Relaxed point defects in MgTiO3 (R-3)

Each is one defect in a periodic cell, named by the atoms that it adds and removes. Nearby atoms may have rearranged, and its site needn't be the most stable one. Unless it was free, the lattice is the bulk crystal's, which may come from another functional.

Pr in place of one Ti atom (Mg16O48PrTi15, charge +1), loosely relaxed in r2SCAN:
80
Lattice="-5.0537 -8.7533 0 -10.1075 0 0 -5.0537 -2.9178 -9.2528" pbc="T T T"
Ti -10.037 -8.762 -8.978
Ti -15.138 -8.759 -8.925
Ti -12.656 -4.375 -8.942
Ti -7.519 -4.299 -8.889
O -16.828 -8.908 -8.154
O -11.733 -8.922 -8.15
O -9.37 -7.199 -8.212
O -11.611 -5.764 -8.24
O -9.236 -4.547 -8.2
O -11.892 -2.83 -8.189
O -14.14 -10.114 -8.11
O -9.081 -10.106 -8.139
O -14.434 -7.218 -8.148
O -6.562 -5.74 -8.119
O -14.3 -4.517 -8.088
O -6.818 -2.867 -7.998
Mg -12.56 -7.323 -7.29
Mg -10.077 -2.923 -7.254
Mg -7.556 -7.271 -7.226
Mg -4.956 -2.854 -7.108
Mg -10.061 -5.853 -6.677
Mg -17.655 -10.185 -6.635
Mg -12.605 -10.216 -6.565
Mg -15.073 -5.93 -6.641
O -13.178 -5.999 -5.937
O -8.402 -8.53 -5.812
O -11.059 -7.359 -5.762
O -8.238 -5.88 -5.768
O -10.941 -4.22 -5.841
O -13.536 -3.011 -5.767
O -15.863 -10.287 -5.724
O -10.789 -10.292 -5.67
O -13.476 -8.6 -5.719
O -16.125 -7.381 -5.742
O -8.601 -3.004 -5.748
O -5.68 -4.503 -5.349
Ti -12.598 -4.448 -5.12
Ti -10.051 -8.738 -4.968
Ti -15.178 -8.705 -4.891
Ti -7.794 -4.344 -4.752
Ti -12.606 -7.34 -4.381
Ti -7.65 -7.256 -4.321
O -4.663 -5.013 -4.349
Ti -10.248 -2.852 -4.341
Pr -4.986 -2.851 -3.658
O -9.334 -7.248 -3.591
O -9.328 -4.337 -3.59
O -11.956 -3.103 -3.562
O -9.118 -9.646 -3.495
O -11.632 -8.666 -3.523
O -6.549 -8.555 -3.475
O -14.261 -7.551 -3.489
O -12.133 -5.676 -3.536
O -7.047 -5.748 -3.417
O -7.167 -3.068 -3.437
O -9.536 -1.412 -3.449
Mg -5.207 -6.038 -2.642
Mg -10.214 -5.805 -2.621
Mg -7.687 -1.379 -2.592
Mg -2.413 -1.352 -2.562
Mg -15.15 -8.76 -1.967
Mg -10.036 -8.646 -2.024
Mg -12.53 -4.398 -1.923
Mg -7.627 -4.351 -1.933
O -5.674 -4.42 -1.291
O -3.426 -2.775 -1.323
O -5.976 -1.564 -1.267
O -13.324 -8.841 -1.093
O -10.941 -7.088 -1.13
O -5.871 -7.142 -1.078
O -13.61 -5.934 -1.149
O -8.556 -5.916 -1.075
O -10.76 -4.444 -1.105
O -8.447 -2.722 -1.053
O -11.103 -1.53 -1.074
O -8.226 -8.801 -1.009
Ti -12.604 -7.295 -0.305
Ti -10.113 -2.909 -0.255
Ti -5.033 -2.89 -0.338
Ti -7.563 -7.233 -0.25

Pr in place of one Ti atom (Mg16O48PrTi15, charge +3), loosely relaxed in r2SCAN:
80
Lattice="-5.0537 -8.7533 0 -10.1075 0 0 -5.0537 -2.9178 -9.2528" pbc="T T T"
Ti -10.078 -8.758 -8.994
Ti -12.663 -4.379 -8.954
Ti -15.168 -8.752 -8.908
Ti -7.477 -4.259 -8.819
O -9.37 -7.179 -8.253
O -9.087 -10.093 -8.153
O -11.76 -8.908 -8.156
O -14.439 -7.217 -8.15
O -11.612 -5.744 -8.24
O -9.235 -4.536 -8.241
O -11.888 -2.829 -8.217
O -14.152 -10.123 -8.128
O -16.841 -8.908 -8.138
O -6.564 -5.739 -8.084
O -14.292 -4.52 -8.079
O -6.794 -2.849 -7.945
Mg -12.584 -7.282 -7.299
Mg -7.59 -7.284 -7.292
Mg -10.088 -2.922 -7.263
Mg -4.928 -2.85 -7.128
Mg -17.633 -10.187 -6.653
Mg -15.092 -5.917 -6.656
Mg -10.04 -5.779 -6.743
Mg -12.63 -10.232 -6.595
O -13.24 -5.992 -5.871
O -8.405 -8.557 -5.802
O -11.054 -7.25 -5.828
O -10.956 -4.211 -5.834
O -15.828 -10.322 -5.744
O -10.789 -10.233 -5.736
O -13.448 -8.603 -5.733
O -16.086 -7.417 -5.739
O -8.252 -5.937 -5.749
O -8.585 -3.057 -5.741
O -13.544 -2.959 -5.74
O -5.642 -4.49 -5.3
Ti -10.162 -8.635 -5.135
Ti -12.615 -4.42 -5.108
Ti -15.091 -8.822 -4.896
Ti -7.755 -4.38 -4.755
Ti -7.41 -7.311 -4.476
Ti -12.669 -7.292 -4.351
Ti -10.231 -2.923 -4.346
O -4.659 -4.863 -4.218
Pr -4.976 -2.651 -3.731
O -11.618 -8.656 -3.627
O -9.306 -4.414 -3.583
O -11.948 -3.079 -3.58
O -6.508 -8.63 -3.507
O -14.271 -7.545 -3.481
O -12.08 -5.671 -3.537
O -9.501 -1.439 -3.487
O -9.142 -9.22 -3.356
O -9.153 -7.729 -3.448
O -7.059 -5.838 -3.435
O -7.106 -3.121 -3.441
Mg -5.201 -6.007 -2.611
Mg -10.223 -5.842 -2.557
Mg -7.682 -1.398 -2.608
Mg -2.358 -1.347 -2.496
Mg -15.141 -8.763 -1.952
Mg -12.551 -4.392 -1.951
Mg -7.658 -4.361 -1.938
Mg -10.098 -8.706 -1.622
O -3.55 -2.769 -1.528
O -6.026 -1.606 -1.293
O -13.639 -5.919 -1.167
O -5.744 -4.465 -1.226
O -13.314 -8.835 -1.12
O -5.882 -7.155 -1.074
O -10.979 -7.063 -1.12
O -8.601 -5.942 -1.123
O -10.791 -4.44 -1.089
O -8.47 -2.721 -1.071
O -8.201 -8.818 -0.96
O -11.113 -1.528 -1.036
Ti -5.048 -2.943 -0.365
Ti -12.664 -7.283 -0.302
Ti -7.574 -7.2 -0.26
Ti -10.11 -2.924 -0.248

Pr in place of one Ti atom (Mg16O48PrTi15, atomic moments summing to 0.9 μB), loosely relaxed in r2SCAN:
80
Lattice="-5.0537 -8.7533 0 -10.1075 0 0 -5.0537 -2.9178 -9.2528" pbc="T T T"
Ti -7.578 -4.335 -8.95
Ti -15.154 -8.763 -8.923
Ti -10.063 -8.786 -8.947
Ti -12.687 -4.401 -8.931
O -11.781 -8.901 -8.173
O -9.409 -7.209 -8.189
O -11.649 -5.759 -8.181
O -6.615 -5.759 -8.168
O -9.274 -4.541 -8.184
O -11.926 -2.858 -8.158
O -14.161 -10.122 -8.13
O -9.118 -10.14 -8.115
O -16.835 -8.94 -8.135
O -14.476 -7.215 -8.134
O -14.332 -4.537 -8.106
O -6.869 -2.831 -8.123
Mg -12.631 -7.302 -7.229
Mg -7.581 -7.302 -7.25
Mg -10.108 -2.921 -7.248
Mg -5.052 -2.91 -7.112
Mg -10.131 -5.835 -6.669
Mg -17.689 -10.229 -6.619
Mg -12.615 -10.202 -6.633
Mg -15.164 -5.829 -6.626
O -10.789 -10.207 -5.764
O -8.374 -8.551 -5.801
O -11.085 -7.369 -5.771
O -13.314 -5.963 -5.781
O -8.303 -5.941 -5.811
O -5.988 -4.237 -5.78
O -8.604 -2.993 -5.813
O -15.866 -10.272 -5.741
O -13.469 -8.606 -5.745
O -16.131 -7.359 -5.738
O -10.926 -4.213 -5.741
O -13.565 -3.051 -5.746
Ti -7.648 -4.404 -5.065
Ti -10.029 -8.722 -4.976
Ti -12.664 -4.434 -4.952
Ti -15.133 -8.715 -4.92
Ti -10.19 -2.865 -4.389
Ti -12.555 -7.318 -4.322
Ti -7.564 -7.265 -4.321
Pr -5.144 -2.904 -3.817
O -9.247 -7.304 -3.563
O -9.176 -4.323 -3.568
O -9.159 -9.768 -3.516
O -11.622 -8.735 -3.525
O -6.548 -8.586 -3.487
O -14.252 -7.522 -3.5
O -11.802 -5.834 -3.539
O -6.862 -5.706 -3.546
O -13.949 -4.636 -3.49
O -11.8 -3.076 -3.515
O -7.364 -3.125 -3.459
O -9.499 -1.369 -3.501
Mg -5.025 -5.944 -2.608
Mg -10.096 -5.843 -2.561
Mg -7.725 -1.374 -2.557
Mg -2.425 -1.39 -2.593
Mg -15.167 -8.738 -2.002
Mg -10.059 -8.706 -2.048
Mg -12.6 -4.435 -2.028
Mg -7.618 -4.422 -1.951
O -6.022 -1.601 -1.266
O -5.71 -4.416 -1.24
O -3.404 -2.747 -1.217
O -13.35 -8.85 -1.084
O -8.252 -8.808 -1.068
O -10.935 -7.145 -1.101
O -5.881 -7.115 -1.109
O -13.598 -5.956 -1.071
O -8.574 -5.925 -1.098
O -10.8 -4.469 -1.109
O -8.463 -2.758 -1.056
O -11.099 -1.528 -1.104
Ti -12.601 -7.318 -0.278
Ti -7.562 -7.27 -0.277
Ti -10.152 -2.928 -0.278
Ti -5.047 -2.913 -0.326

Pr in place of one Ti atom (Mg16O48PrTi15, charge +2, atomic moments summing to 0.9 μB), loosely relaxed in r2SCAN:
80
Lattice="-5.0537 -8.7533 0 -10.1075 0 0 -5.0537 -2.9178 -9.2528" pbc="T T T"
Ti -10.055 -8.761 -8.981
Ti -15.149 -8.759 -8.916
Ti -12.665 -4.373 -8.94
Ti -7.506 -4.283 -8.862
O -11.746 -8.914 -8.15
O -9.37 -7.189 -8.232
O -11.612 -5.752 -8.242
O -9.237 -4.543 -8.216
O -11.896 -2.829 -8.191
O -14.143 -10.115 -8.109
O -9.087 -10.103 -8.143
O -16.832 -8.91 -8.147
O -14.442 -7.219 -8.142
O -6.564 -5.738 -8.103
O -14.296 -4.519 -8.076
O -6.811 -2.86 -7.978
Mg -12.577 -7.299 -7.295
Mg -7.571 -7.277 -7.255
Mg -10.081 -2.923 -7.263
Mg -4.947 -2.853 -7.109
Mg -10.053 -5.813 -6.72
Mg -17.645 -10.19 -6.643
Mg -12.613 -10.224 -6.577
Mg -15.092 -5.929 -6.643
O -13.219 -5.999 -5.891
O -8.404 -8.541 -5.826
O -11.066 -7.303 -5.806
O -8.244 -5.905 -5.767
O -10.952 -4.216 -5.838
O -15.845 -10.304 -5.727
O -10.786 -10.254 -5.688
O -13.463 -8.601 -5.724
O -16.123 -7.402 -5.722
O -13.543 -2.984 -5.744
O -8.59 -3.031 -5.742
O -5.664 -4.498 -5.321
Ti -10.103 -8.656 -5.064
Ti -12.609 -4.432 -5.108
Ti -15.131 -8.758 -4.895
Ti -7.778 -4.378 -4.762
Ti -12.64 -7.315 -4.357
Ti -7.533 -7.312 -4.376
O -4.669 -4.924 -4.272
Ti -10.231 -2.885 -4.345
Pr -5.004 -2.751 -3.695
O -11.623 -8.671 -3.561
O -9.32 -7.355 -3.601
O -9.312 -4.383 -3.589
O -11.944 -3.096 -3.569
O -9.078 -9.484 -3.458
O -6.517 -8.59 -3.474
O -14.264 -7.546 -3.481
O -12.105 -5.678 -3.531
O -9.516 -1.423 -3.465
O -7.05 -5.809 -3.43
O -7.141 -3.11 -3.433
Mg -5.201 -6.019 -2.621
Mg -10.206 -5.829 -2.589
Mg -7.687 -1.396 -2.592
Mg -2.374 -1.362 -2.523
Mg -15.138 -8.76 -1.95
Mg -10.083 -8.661 -1.913
Mg -12.537 -4.404 -1.93
Mg -7.639 -4.362 -1.93
O -3.467 -2.776 -1.403
O -5.703 -4.439 -1.266
O -5.983 -1.584 -1.301
O -13.622 -5.933 -1.154
O -13.314 -8.842 -1.101
O -10.956 -7.079 -1.123
O -5.877 -7.148 -1.074
O -8.575 -5.929 -1.093
O -10.768 -4.443 -1.099
O -8.455 -2.723 -1.056
O -11.101 -1.527 -1.053
O -8.225 -8.807 -0.994
Ti -5.037 -2.912 -0.356
Ti -12.625 -7.29 -0.298
Ti -7.569 -7.226 -0.25
Ti -10.112 -2.919 -0.249

Pr in place of one Ti atom (Mg38O114PrTi37, charge -1), loosely relaxed in r2SCAN:
190
Lattice="-12.6344 1.4589 4.6264 -7.5806 -10.2122 -4.6264 5.0537 -11.6711 4.6264" pbc="T T T"
O -6.754 -11.83 -3.504
O -9.398 -10.122 -3.504
O -6.597 -8.686 -3.504
Mg -7.583 -10.213 -2.497
Mg -7.582 -13.125 -2.005
Mg -10.106 -8.756 -2.006
Mg -5.06 -8.756 -2.006
O -5.718 -13.272 -1.156
O -11.165 -10.297 -1.157
O -5.865 -7.068 -1.157
O -5.892 -15.916 -1.12
O -8.555 -14.674 -1.1
O -3.496 -14.725 -1.136
O -10.843 -13.251 -1.096
O -13.535 -11.496 -1.136
O -8.517 -11.54 -1.134
O -3.322 -11.517 -1.096
O -5.966 -10.357 -1.135
O -13.368 -8.825 -1.12
O -3.234 -8.823 -1.1
O -8.266 -8.74 -1.134
O -10.96 -7.141 -1.1
O -8.584 -5.871 -1.096
O -3.489 -5.896 -1.12
O -5.718 -4.417 -1.136
Ti -2.521 -16.08 -0.306
Ti -7.558 -16.044 -0.296
Ti -15.195 -11.663 -0.306
Ti -5.055 -11.73 -0.33
Ti -10.163 -11.644 -0.331
Ti -12.646 -7.317 -0.296
Ti -7.532 -7.264 -0.331
Ti -2.544 -7.275 -0.296
Ti -5.032 -2.895 -0.306
Ti -2.522 -18.987 0.317
Ti -10.099 -14.566 0.314
Ti -5.007 -14.604 0.31
Ti -17.712 -10.209 0.317
Ti -12.674 -10.248 0.31
Ti -2.554 -10.215 0.313
Ti -10.095 -5.856 0.314
Ti -5.068 -5.786 0.31
Ti -2.515 -1.442 0.316
Pr -7.579 -10.213 0.784
O -6.598 -20.342 1.109
O -4.213 -19.129 1.106
O -6.88 -17.452 1.132
O -1.819 -17.448 1.111
O -9.116 -15.959 1.121
O -4.045 -16.001 1.106
O -11.782 -14.783 1.137
O -6.697 -14.833 1.126
O -1.656 -14.788 1.124
O -4.171 -13.155 1.068
O -14.509 -13.057 1.124
O -9.396 -13.04 1.118
O -6.344 -11.995 1.129
O -11.837 -11.696 1.068
O -16.731 -11.587 1.111
O -1.525 -11.564 1.137
O -14.365 -10.382 1.106
O -9.746 -10.395 1.128
O -4.226 -10.369 1.118
O -16.989 -8.673 1.105
O -12.028 -8.669 1.126
O -1.839 -8.667 1.121
O -6.659 -8.248 1.128
O -14.204 -7.202 1.132
O -9.125 -7.228 1.118
O -4.024 -7.135 1.126
O -16.848 -6.001 1.109
O -11.793 -6.011 1.121
O -1.665 -5.984 1.132
O -6.74 -5.786 1.068
O -9.442 -4.29 1.137
O -4.338 -4.254 1.106
O 0.697 -4.294 1.109
O -6.584 -2.792 1.124
O -1.546 -2.836 1.106
O -4.199 -1.603 1.111
Mg -10.101 -17.503 2.025
Mg -5.043 -17.512 2.038
Mg 0.018 -17.499 2.018
Mg -7.558 -13.257 2.036
Mg -17.694 -13.152 2.019
Mg -12.694 -13.191 2.031
Mg -2.448 -13.15 2.031
Mg -15.175 -8.762 2.038
Mg -10.232 -8.712 2.036
Mg -4.959 -8.669 2.035
Mg -0.01 -8.748 2.026
Mg -12.638 -4.386 2.026
Mg -2.531 -4.363 2.038
Mg -7.607 -4.297 2.032
Mg -5.073 0.014 2.018
Mg -10.128 -20.421 2.603
Mg -12.633 -16.071 2.62
Mg -7.578 -16.09 2.615
Mg -2.517 -16.054 2.612
Mg -15.175 -11.679 2.612
Mg -10.197 -11.685 2.594
Mg -5.001 -11.74 2.594
Mg 0.016 -11.657 2.62
Mg -12.675 -7.278 2.615
Mg -2.495 -7.27 2.615
Mg 2.531 -7.312 2.603
Mg -7.551 -7.213 2.594
Mg -15.151 -2.905 2.603
Mg -10.131 -2.91 2.62
Mg -5.057 -2.904 2.612
O -8.256 -11.722 3.402
O -5.939 -10.041 3.402
O -8.553 -8.875 3.402
O -10.96 -18.798 3.511
O -13.625 -17.609 3.512
O -8.578 -17.601 3.524
O -15.853 -16.152 3.506
O -10.804 -16.128 3.516
O -5.763 -16.135 3.527
O -13.469 -14.446 3.519
O -8.411 -14.438 3.519
O -3.355 -14.43 3.532
O 1.696 -14.405 3.506
O -11.102 -13.228 3.512
O -0.973 -13.193 3.519
O -13.349 -11.765 3.532
O -3.212 -11.753 3.512
O 1.843 -11.747 3.512
O -0.85 -10.044 3.516
O -13.622 -8.827 3.526
O -3.51 -8.817 3.518
O 1.541 -8.845 3.511
O -10.828 -7.383 3.518
O -0.687 -7.38 3.524
O -13.484 -5.657 3.524
O -8.434 -5.657 3.512
O -3.363 -5.675 3.527
O -11.095 -4.465 3.516
O -6.044 -4.443 3.532
O -13.329 -2.995 3.511
O -8.307 -2.998 3.519
O -10.967 -1.282 3.513
O -8.592 -0.081 3.506
O -6.021 -13.244 3.556
O -10.989 -10.05 3.556
O -5.739 -7.344 3.556
Ti -12.636 -18.975 4.328
Ti -10.106 -14.594 4.322
Ti -5.035 -14.622 4.338
Ti -12.676 -10.215 4.338
Ti -7.583 -10.213 4.296
Ti -2.527 -10.207 4.322
Ti 2.532 -10.207 4.328
Ti -10.116 -5.836 4.322
Ti -5.038 -5.801 4.338
Ti -12.645 -1.455 4.328
Ti -10.11 -17.509 4.938
Ti -12.628 -13.132 4.937
Ti -7.558 -13.146 4.922
Ti -2.532 -13.122 4.937
Ti -10.135 -8.767 4.922
Ti -0.001 -8.753 4.938
Ti -5.055 -8.725 4.922
Ti -12.638 -4.376 4.938
Ti -7.589 -4.383 4.937
O -9.406 -15.961 5.737
O -11.628 -14.504 5.737
O -9.255 -13.278 5.716
O -6.884 -11.583 5.708
O -1.844 -11.57 5.737
O -9.12 -10.132 5.708
O -4.092 -10.128 5.716
O -6.745 -8.922 5.708
O -1.693 -8.917 5.737
O -9.401 -7.232 5.716
O -11.65 -5.76 5.737
O -9.277 -4.563 5.737
O -6.609 -14.499 5.764
O -4.207 -13.297 5.752
O -11.943 -11.594 5.752
O -11.782 -8.912 5.764
O -4.358 -7.226 5.764
O -6.6 -5.746 5.752
Mg -10.104 -11.667 6.646
Mg -5.063 -11.669 6.646
Mg -7.581 -7.302 6.646
Mg -7.583 -10.213 7.222
O -8.563 -11.75 8.131
O -5.761 -10.292 8.132
O -8.424 -8.595 8.132
